Relaxed crystal structures

RbMnF3 (Pm-3m), relaxed in r2SCAN:
{"group": "Pm-3m", "cell": {"a": 4.234}, "sites": [["Rb", "1b", 0.5, 0.5, 0.5], ["Mn", "1a", 0, 0, 0], ["F", "3d", 0.5, 0, 0]]}

RbMnF4 (P21/c), relaxed in r2SCAN:
{"group": "P2_1/c", "cell": {"a": 6.173, "b": 5.627, "c": 5.303, "beta": 87.8}, "sites": [["Rb", "2d", 0.5, 0, 0.5], ["Mn", "2a", 0, 0, 0], ["F", "4e", 0.9378, 0.18, 0.29], ["F", "4e", 0.2888, 0.0665, 0.0168]]}

NaMnF4 (P21/c), relaxed in r2SCAN:
{"group": "P2_1/c", "cell": {"a": 5.302, "b": 5.219, "c": 5.236, "beta": 95.73}, "sites": [["Na", "2d", 0.5, 0, 0.5], ["Mn", "2a", 0, 0, 0], ["F", "4e", 0.8603, 0.1665, 0.271], ["F", "4e", 0.305, 0.1392, 0.1125]]}

MnSeO4 (Cmcm), relaxed in r2SCAN:
{"group": "Cmcm", "cell": {"a": 5.569, "b": 8.348, "c": 6.756}, "sites": [["Mn", "4a", 0, 0, 0], ["Se", "4c", 0, 0.3531, 0.25], ["O", "8f", 0, 0.2464, 0.0476], ["O", "8g", 0.2444, 0.4699, 0.25]]}

MnSb2Se4 (C2/m), relaxed in r2SCAN:
{"group": "C2/m", "cell": {"a": 13.31, "b": 3.977, "c": 16.01, "beta": 114.93}, "sites": [["Mn", "2a", 0, 0, 0], ["Mn", "2d", 0, 0.5, 0.5], ["Sb", "4i", 0.3582, 0, 0.1227], ["Sb", "4i", 0.2692, 0, 0.627], ["Se", "4i", 0.0118, 0, 0.1725], ["Se", "4i", 0.1152, 0, 0.4591], ["Se", "4i", 0.3417, 0, 0.331], ["Se", "4i", 0.6541, 0, 0.0448]]}

Rb2MnCl4 (Pbam), relaxed in r2SCAN:
{"group": "Pbam", "cell": {"a": 7.986, "b": 12.675, "c": 4.124}, "sites": [["Mn", "2a", 0, 0, 0], ["Rb", "4h", 0.0743, 0.3254, 0.5], ["Cl", "4h", 0.2004, 0.0536, 0.5], ["Cl", "4g", 0.3794, 0.3236, 0]]}

RbMn3O6 (Cm), relaxed in r2SCAN:
{"group": "Cm", "cell": {"a": 5.053, "b": 8.538, "c": 6.933, "beta": 103.05}, "sites": [["Rb", "2a", 0.167, 0, 0.5], ["Mn", "2a", -0.0021, 0, -0.005], ["Mn", "4b", 0.0019, 0.3344, 0.0022], ["O", "2a", 0.4044, 0, 0.1508], ["O", "2a", 0.5948, 0, 0.8506], ["O", "4b", 0.8763, 0.169, 0.1437], ["O", "4b", 0.1285, 0.1704, 0.8568]]}

RbMnF4 (C2/c), relaxed in r2SCAN:
{"group": "I2/a", "cell": {"a": 5.344, "b": 5.516, "c": 12.423, "beta": 88.1}, "sites": [["Rb", "4e", 0.25, 0.7352, 0], ["Mn", "4d", 0.25, 0.25, 0.25], ["F", "8f", 0.5424, 0.4262, 0.2189], ["F", "8f", 0.2707, 0.3147, 0.3937]]}

RbMnBr3 (P63/mmc), relaxed in r2SCAN:
{"group": "P6_3/mmc", "cell": {"a": 7.523, "c": 6.429}, "sites": [["Rb", "2d", "1/3", "2/3", 0.75], ["Mn", "2a", 0, 0, 0], ["Br", "6h", 0.1642, 0.3284, 0.25]]}
